Relaxed point defects in Ti7SiN8 (Fm-3m)

Each is one defect in a periodic cell, named by the atoms that it adds and removes. Nearby atoms may have rearranged, and its site needn't be the most stable one. Unless it was free, the lattice is the bulk crystal's, which may come from another functional.

One interstitial Si atom (N64Si9Ti56, net moment 4.1 μB), relaxed in r2SCAN with the lattice free:
129
Lattice="0 -8.4293 -8.4293 8.4293 0 8.4293 -16.9073 16.8098 16.9073" pbc="T T T"
Ti -0.006 -6.332 -6.319
Ti 2.099 -6.332 -4.213
N -2.299 -4.271 -4.201
Ti -0.023 -4.258 -4.196
Ti 4.196 -6.318 -2.107
Ti 2.113 -4.235 -2.107
Ti -4.256 -2.147 -2.074
N -2.136 -2.137 -2.084
Ti 0.043 -2.252 -1.969
N -0.018 -4.271 -1.921
Ti 6.317 -6.318 0.014
N 1.934 -4.231 0.01
Ti 4.203 -4.228 0.007
Ti -2.146 -2.147 0.037
Ti 2.113 -2.114 0.014
N -4.241 -1.977 0.022
Si -4.235 -0.022 0.016
Ti -0.023 -0.025 0.037
N -0.018 -2.3 0.05
N -2.299 -0.02 0.05
Ti -6.22 -0.086 2
N -4.201 -0.025 1.952
Ti 2.104 -4.216 2.105
Ti 6.317 -4.235 2.097
Ti -0.021 -2.129 2.123
N 2.089 -2.109 2.121
Ti 4.196 -2.114 2.097
Ti -2.128 -0.022 2.123
Ti 2.099 -0.008 2.111
N -2.107 2.087 2.121
N 4.2 -4.231 2.275
N -0.013 -0.014 2.29
N 4.16 -2.3 4.228
Ti 6.178 -2.252 4.167
Ti 2.086 -2.129 4.231
N -0.029 -1.963 4.239
Ti -4.214 -0.02 4.228
N -1.961 -0.03 4.239
Si -0.021 -0.022 4.231
N 1.92 -0.014 4.222
Ti 4.173 -0.025 4.233
N -0.013 1.918 4.222
N -8.405 2.136 4.186
Ti -2.128 2.085 4.231
N -4.201 2.256 4.233
N -10.742 4.169 4.248
Si -4.235 4.192 4.231
Ti -6.22 2.208 4.294
N -0.029 -0.03 6.171
N -4.241 4.186 6.186
Ti 2.086 -0.022 6.338
N -2.13 2.064 6.34
Ti -0.021 2.085 6.338
N 2.089 2.087 6.317
N -6.364 6.297 6.34
Ti -4.237 2.07 6.364
Ti -6.358 4.19 6.364
Ti -2.146 4.172 6.356
N -10.576 6.281 6.357
Ti -8.464 6.287 6.35
N 4.16 -0.02 6.509
Ti 6.178 0.042 6.461
N -8.468 4.169 6.522
Ti -0.018 -0.02 8.424
N 2.257 -0.025 8.411
N 4.2 1.933 8.439
Ti -2.154 2.07 8.447
Ti 2.104 2.103 8.424
N -0.023 2.256 8.411
Si -0.021 4.192 8.445
Ti -6.358 6.274 8.447
N -6.523 4.165 8.473
Ti -4.244 4.184 8.454
N -1.976 4.186 8.451
N -8.468 6.116 8.468
Ti -10.571 6.287 8.478
N -12.686 6.431 8.466
N -14.636 8.376 8.471
Si -12.689 8.383 8.47
N -10.742 8.389 8.468
Ti -0.085 2.208 10.43
N -0.023 4.227 10.382
N -12.69 8.376 10.417
N 2.094 2.093 10.545
Ti 4.215 2.103 10.535
N -8.405 8.452 10.502
Ti -2.154 4.19 10.568
Ti -8.474 6.259 10.561
N -6.361 6.279 10.571
Ti -4.237 6.274 10.568
N -2.13 6.297 10.573
Ti -10.598 8.383 10.561
N -14.802 10.484 10.582
Ti -12.68 10.479 10.588
N -10.578 10.496 10.571
N -4.263 4.165 10.733
Si -7.885 8.972 12.095
N -6.292 8.452 12.615
Ti -0.018 4.214 12.657
N 2.257 4.227 12.662
N -4.258 6.116 12.677
Ti -6.351 6.259 12.684
Ti -2.141 6.287 12.674
Ti -10.598 10.506 12.684
N -12.69 10.65 12.691
N -14.636 12.596 12.691
Si -12.689 12.597 12.684
N -10.657 8.313 12.753
Si -9.063 7.794 13.273
N -12.686 12.6 14.636
Ti -4.268 6.287 14.78
Ti -6.351 8.383 14.808
Ti -2.141 8.393 14.78
N -10.588 10.486 14.798
Ti -8.474 10.506 14.808
N -6.361 10.496 14.787
Ti -10.571 12.589 14.78
N -14.8 14.698 14.798
N -8.544 8.313 14.867
N -4.258 8.389 14.951
N -4.263 10.334 16.902
Ti -6.378 10.479 16.89
N -8.481 10.65 16.9
N -10.426 12.6 16.896
Si -8.474 12.597 16.899
N -8.481 12.596 18.846
Ti -6.378 12.606 19.017
N -10.588 14.698 19.01
N -8.544 14.63 21.183
